Relaxed structures from a DFT study of TaCl5 adsorbed on fluorinated monoclinic HfO2(001), with 7.6 bridging F per nm²

They can include metastable forms and reference structures, such as a clean host or a free molecule. Learned potentials proposed many of the starting structures, and made any amorphous part.

A slab (Cl5F16Hf32O56Ta), relaxed in r2SCAN+rVV10 with the first 28 atoms held:
110
Lattice="10.179 0 0 0 10.3684 0 0 0 31" pbc="T T F"
F 4.031 1.17 5
F 9.121 1.17 5
F 4.032 6.354 5
F 9.121 6.354 5
O 4.256 3.743 5.235
O 9.346 3.743 5.235
O 4.256 8.927 5.235
O 9.346 8.927 5.235
F 1.398 0.967 5.609
F 6.487 0.967 5.609
F 1.398 6.151 5.609
F 6.488 6.151 5.609
Hf 3.034 4.912 6.149
Hf 8.123 4.912 6.149
Hf 3.034 10.096 6.149
Hf 8.123 10.096 6.149
Hf 0.001 2.387 6.374
Hf 5.09 2.387 6.374
Hf 0.001 7.572 6.374
Hf 5.09 7.572 6.374
O 1.676 3.53 6.748
O 6.765 3.53 6.748
O 1.676 8.714 6.748
O 6.765 8.714 6.748
O 3.606 1.24 7.465
O 8.695 1.24 7.466
O 3.606 6.424 7.466
O 8.695 6.424 7.465
O 4.04 3.887 7.761
O 9.127 3.887 7.763
O 4.04 9.076 7.774
O 9.129 9.075 7.771
O 0.849 1.606 8.274
O 5.935 1.603 8.275
O 0.847 6.793 8.266
O 5.941 6.788 8.263
Hf 2.467 2.77 8.662
Hf 7.552 2.772 8.659
Hf 2.457 7.966 8.665
Hf 7.547 7.966 8.668
Hf 4.716 0.221 9.13
Hf 9.808 0.221 9.119
Hf 4.709 5.406 9.1
Hf 9.789 5.41 9.104
O 1.274 4.223 9.425
O 6.359 4.217 9.438
O 1.296 9.432 9.44
O 6.374 9.421 9.447
O 3.136 6.505 10.042
O 3.13 1.323 10.096
O 8.229 1.323 10.065
O 8.223 6.51 10.052
O 3.616 3.831 10.322
O 8.695 3.837 10.33
O 8.718 9.033 10.346
O 3.624 9.03 10.351
O 0.384 6.115 10.936
O 5.474 6.119 10.941
O 0.384 0.925 10.984
O 5.471 0.927 10.99
Hf 2.061 4.962 11.24
Hf 7.128 4.933 11.276
Hf 2.065 10.13 11.314
Hf 7.166 10.133 11.318
Hf 9.329 2.373 11.726
Hf 4.319 7.592 11.724
Hf 9.389 7.584 11.723
Hf 4.272 2.383 11.753
O 0.911 8.648 12.031
O 0.801 3.559 12.083
O 5.88 3.55 12.114
O 5.971 8.695 12.075
O 2.738 6.466 12.612
O 7.802 6.464 12.622
O 7.771 1.297 12.663
O 2.647 1.29 12.761
O 8.224 3.93 12.9
O 3.137 3.952 12.867
O 8.289 9.143 12.95
O 3.22 9.148 12.96
O 5.091 6.827 13.632
O 10.165 6.801 13.615
O 4.977 1.681 13.695
O 10.105 1.702 13.656
Hf 1.589 2.833 13.88
Hf 6.732 2.755 14.021
Hf 1.689 7.897 13.954
Hf 6.802 7.939 13.981
Hf 3.75 5.443 14.225
Hf 8.79 5.439 14.233
Hf 3.74 0.241 14.397
Hf 8.82 0.287 14.427
F 0.288 9.305 14.5
F 5.379 9.368 14.605
F 0.316 4.286 14.676
F 5.38 4.224 14.777
O 7.431 1.39 15.19
O 2.529 6.577 15.161
O 7.577 6.586 15.171
F 2.746 3.916 15.293
O 2.274 1.472 15.357
F 7.867 3.947 15.365
F 7.781 9.134 15.409
F 2.581 9.169 15.378
Cl 4.416 0.511 16.842
Cl 10.054 0.494 16.778
Ta 2.15 1.697 17.277
Cl 0.637 3.401 17.56
Cl 3.652 3.207 18.154
Cl 2.03 0.333 19.082

A slab (Cl5F16Hf32O56Ta), relaxed in r2SCAN+rVV10 with the first 28 atoms held:
110
Lattice="10.179 0 0 0 10.3684 0 0 0 31" pbc="T T F"
F 4.031 1.17 5
F 9.121 1.17 5
F 4.032 6.354 5
F 9.121 6.354 5
O 4.256 3.743 5.235
O 9.346 3.743 5.235
O 4.256 8.927 5.235
O 9.346 8.927 5.235
F 1.398 0.967 5.609
F 6.487 0.967 5.609
F 1.398 6.151 5.609
F 6.488 6.151 5.609
Hf 3.034 4.912 6.149
Hf 8.123 4.912 6.149
Hf 3.034 10.096 6.149
Hf 8.123 10.096 6.149
Hf 0.001 2.387 6.374
Hf 5.09 2.387 6.374
Hf 0.001 7.572 6.374
Hf 5.09 7.572 6.374
O 1.676 3.53 6.748
O 6.765 3.53 6.748
O 1.676 8.714 6.748
O 6.765 8.714 6.748
O 3.606 1.24 7.465
O 8.695 1.24 7.466
O 3.606 6.424 7.466
O 8.695 6.424 7.465
O 4.04 3.892 7.774
O 9.129 3.891 7.772
O 4.04 9.071 7.761
O 9.127 9.072 7.763
O 0.847 1.609 8.267
O 5.941 1.603 8.263
O 0.848 6.791 8.275
O 5.935 6.787 8.276
Hf 2.457 2.782 8.665
Hf 7.547 2.781 8.668
Hf 2.467 7.954 8.663
Hf 7.552 7.956 8.659
Hf 4.709 0.222 9.1
Hf 9.789 0.226 9.104
Hf 4.716 5.405 9.13
Hf 9.808 5.405 9.119
O 1.297 4.249 9.439
O 6.374 4.236 9.448
O 1.274 9.408 9.424
O 6.359 9.401 9.438
O 3.136 1.321 10.042
O 8.223 1.326 10.052
O 3.13 6.507 10.097
O 8.229 6.507 10.065
O 8.718 3.849 10.346
O 3.617 9.014 10.322
O 8.695 9.021 10.33
O 3.624 3.846 10.351
O 0.383 0.928 10.937
O 5.474 0.935 10.941
O 0.383 6.107 10.986
O 5.471 6.112 10.99
Hf 2.061 10.145 11.24
Hf 2.065 4.946 11.314
Hf 7.166 4.948 11.318
Hf 7.128 10.117 11.277
Hf 4.318 2.408 11.725
Hf 9.389 2.4 11.723
Hf 9.329 7.557 11.726
Hf 4.272 7.567 11.754
O 0.913 3.46 12.028
O 5.97 3.511 12.076
O 0.803 8.741 12.082
O 5.88 8.734 12.115
O 2.738 1.281 12.612
O 7.801 1.28 12.622
O 7.771 6.481 12.663
O 2.647 6.474 12.762
O 8.288 3.958 12.949
O 3.137 9.136 12.868
O 8.224 9.114 12.9
O 3.22 3.964 12.96
O 5.09 1.642 13.632
O 10.164 1.62 13.616
O 4.977 6.865 13.695
O 10.103 6.889 13.658
Hf 1.589 8.017 13.881
Hf 1.69 2.712 13.953
Hf 6.801 2.755 13.981
Hf 6.732 7.939 14.022
Hf 3.75 0.257 14.227
Hf 8.79 0.256 14.233
Hf 3.739 5.425 14.398
Hf 8.819 5.471 14.426
F 0.293 4.128 14.491
F 5.378 4.184 14.607
F 0.32 9.476 14.671
F 5.382 9.408 14.778
O 2.527 1.39 15.161
O 7.576 1.402 15.172
O 7.432 6.574 15.191
F 2.752 9.095 15.295
F 7.782 3.949 15.409
F 2.583 3.981 15.379
O 2.267 6.65 15.357
F 7.87 9.131 15.365
Cl 4.414 5.703 16.841
Cl 10.05 5.66 16.78
Ta 2.137 6.867 17.277
Cl 0.62 8.57 17.546
Cl 3.623 8.381 18.177
Cl 2.025 5.49 19.073

A slab (Cl5F16Hf32O56Ta), relaxed in r2SCAN+rVV10 with the first 28 atoms held:
110
Lattice="10.179 0 0 0 10.3684 0 0 0 31" pbc="T T F"
F 4.031 1.17 5
F 9.121 1.17 5
F 4.032 6.354 5
F 9.121 6.354 5
O 4.256 3.743 5.235
O 9.346 3.743 5.235
O 4.256 8.927 5.235
O 9.346 8.927 5.235
F 1.398 0.967 5.609
F 6.487 0.967 5.609
F 1.398 6.151 5.609
F 6.488 6.151 5.609
Hf 3.034 4.912 6.149
Hf 8.123 4.912 6.149
Hf 3.034 10.096 6.149
Hf 8.123 10.096 6.149
Hf 0.001 2.387 6.374
Hf 5.09 2.387 6.374
Hf 0.001 7.572 6.374
Hf 5.09 7.572 6.374
O 1.676 3.53 6.748
O 6.765 3.53 6.748
O 1.676 8.714 6.748
O 6.765 8.714 6.748
O 3.606 1.24 7.465
O 8.695 1.24 7.466
O 3.606 6.424 7.466
O 8.695 6.424 7.465
O 4.039 3.892 7.774
O 9.129 3.891 7.772
O 4.04 9.071 7.76
O 9.126 9.072 7.763
O 0.847 1.609 8.266
O 5.941 1.603 8.263
O 0.848 6.79 8.274
O 5.935 6.787 8.276
Hf 2.457 2.783 8.664
Hf 7.547 2.782 8.668
Hf 2.467 7.954 8.662
Hf 7.551 7.956 8.659
Hf 4.708 0.222 9.1
Hf 9.789 0.226 9.104
Hf 4.715 5.405 9.13
Hf 9.807 5.405 9.119
O 1.296 4.248 9.44
O 6.373 4.236 9.447
O 1.273 9.408 9.424
O 6.359 9.401 9.438
O 3.136 1.321 10.042
O 8.222 1.326 10.052
O 3.129 6.507 10.097
O 8.228 6.507 10.065
O 8.717 3.849 10.346
O 3.616 9.015 10.321
O 8.694 9.022 10.33
O 3.623 3.846 10.351
O 0.384 0.931 10.936
O 5.474 0.935 10.941
O 0.383 6.109 10.984
O 5.471 6.112 10.989
Hf 2.061 10.146 11.239
Hf 2.064 4.946 11.314
Hf 7.165 4.949 11.317
Hf 7.128 10.117 11.277
Hf 4.318 2.409 11.724
Hf 9.389 2.4 11.723
Hf 9.328 7.557 11.726
Hf 4.271 7.567 11.754
O 0.91 3.464 12.03
O 5.97 3.512 12.075
O 0.801 8.743 12.082
O 5.879 8.735 12.114
O 2.737 1.283 12.612
O 7.8 1.281 12.623
O 7.77 6.481 12.663
O 2.647 6.474 12.761
O 8.287 3.959 12.949
O 3.136 9.137 12.867
O 8.223 9.115 12.9
O 3.219 3.964 12.961
O 5.09 1.643 13.632
O 10.164 1.617 13.615
O 4.976 6.866 13.695
O 10.104 6.887 13.655
Hf 1.588 8.019 13.879
Hf 1.687 2.714 13.953
Hf 6.8 2.756 13.981
Hf 6.73 7.941 14.021
Hf 3.748 0.26 14.225
Hf 8.788 0.256 14.234
Hf 3.739 5.427 14.399
Hf 8.818 5.472 14.425
F 0.286 4.123 14.498
F 5.377 4.185 14.606
F 0.314 9.472 14.673
F 5.378 9.409 14.777
O 2.528 1.395 15.161
O 7.576 1.403 15.172
O 7.43 6.575 15.19
F 2.743 9.103 15.292
F 2.577 3.987 15.378
F 7.78 3.952 15.409
O 2.273 6.659 15.358
F 7.865 9.132 15.365
Cl 4.411 5.693 16.844
Cl 10.055 5.677 16.777
Ta 2.142 6.883 17.277
Cl 0.63 8.588 17.555
Cl 3.644 8.397 18.145
Cl 2.025 5.524 19.087

A slab (Cl5F16Hf32O56Ta), relaxed in r2SCAN+rVV10 with the first 28 atoms held:
110
Lattice="10.179 0 0 0 10.3684 0 0 0 31" pbc="T T F"
F 4.031 1.17 5
F 9.121 1.17 5
F 4.032 6.354 5
F 9.121 6.354 5
O 4.256 3.743 5.235
O 9.346 3.743 5.235
O 4.256 8.927 5.235
O 9.346 8.927 5.235
F 1.398 0.967 5.609
F 6.487 0.967 5.609
F 1.398 6.151 5.609
F 6.488 6.151 5.609
Hf 3.034 4.912 6.149
Hf 8.123 4.912 6.149
Hf 3.034 10.096 6.149
Hf 8.123 10.096 6.149
Hf 0.001 2.387 6.374
Hf 5.09 2.387 6.374
Hf 0.001 7.572 6.374
Hf 5.09 7.572 6.374
O 1.676 3.53 6.748
O 6.765 3.53 6.748
O 1.676 8.714 6.748
O 6.765 8.714 6.748
O 3.606 1.24 7.465
O 8.695 1.24 7.466
O 3.606 6.424 7.466
O 8.695 6.424 7.465
O 4.039 3.892 7.772
O 9.129 3.889 7.773
O 4.039 9.072 7.761
O 9.128 9.073 7.764
O 0.85 1.601 8.265
O 5.939 1.606 8.266
O 0.853 6.781 8.268
O 5.935 6.789 8.276
Hf 2.459 2.777 8.664
Hf 7.547 2.78 8.668
Hf 2.464 7.955 8.661
Hf 7.552 7.957 8.66
Hf 4.708 0.222 9.104
Hf 9.789 0.227 9.108
Hf 4.716 5.404 9.127
Hf 9.806 5.405 9.118
O 6.375 4.236 9.447
O 1.263 9.397 9.44
O 6.364 9.408 9.434
O 1.283 4.227 9.455
O 3.135 1.32 10.044
O 8.222 1.326 10.054
O 3.13 6.507 10.089
O 8.231 6.506 10.057
O 3.623 3.843 10.343
O 3.613 9.02 10.315
O 8.7 9.024 10.329
O 8.717 3.848 10.354
O 0.383 0.938 10.949
O 5.473 0.932 10.951
O 0.392 6.118 10.973
O 5.467 6.106 10.988
Hf 2.062 4.942 11.308
Hf 7.163 4.948 11.315
Hf 2.054 10.142 11.252
Hf 7.137 10.125 11.275
Hf 4.317 2.412 11.727
Hf 9.388 2.405 11.738
Hf 4.269 7.576 11.738
Hf 9.345 7.561 11.724
O 0.886 3.496 12.088
O 5.978 3.505 12.085
O 0.806 8.741 12.12
O 5.893 8.727 12.094
O 2.732 1.294 12.614
O 7.808 1.283 12.632
O 7.781 6.483 12.642
O 2.653 6.48 12.743
O 3.216 3.975 12.929
O 3.134 9.138 12.855
O 8.233 9.124 12.895
O 8.294 3.957 12.961
O 10.155 1.638 13.649
O 10.094 6.874 13.649
O 5.066 1.666 13.655
O 4.967 6.893 13.673
Hf 1.598 7.973 13.925
Hf 1.692 2.71 13.978
Hf 6.798 2.743 13.997
Hf 6.732 7.941 13.992
Hf 3.744 0.237 14.219
Hf 8.806 0.238 14.249
Hf 3.748 5.436 14.352
Hf 8.801 5.461 14.408
F 5.425 4.235 14.617
F 0.359 4.177 14.658
F 5.434 9.446 14.74
F 0.351 9.452 14.723
O 7.346 6.505 15.129
O 2.462 1.308 15.151
O 7.56 1.359 15.171
F 2.825 3.859 15.346
O 2.182 6.467 15.323
F 2.89 8.977 15.26
F 7.836 3.906 15.421
F 7.908 9.071 15.357
Cl 4.39 5.976 16.842
Cl 9.702 6.219 16.782
Ta 1.972 6.284 17.305
Cl 1.389 8.497 17.603
Cl 1.502 4.098 17.83
Cl 2.799 6.464 19.466
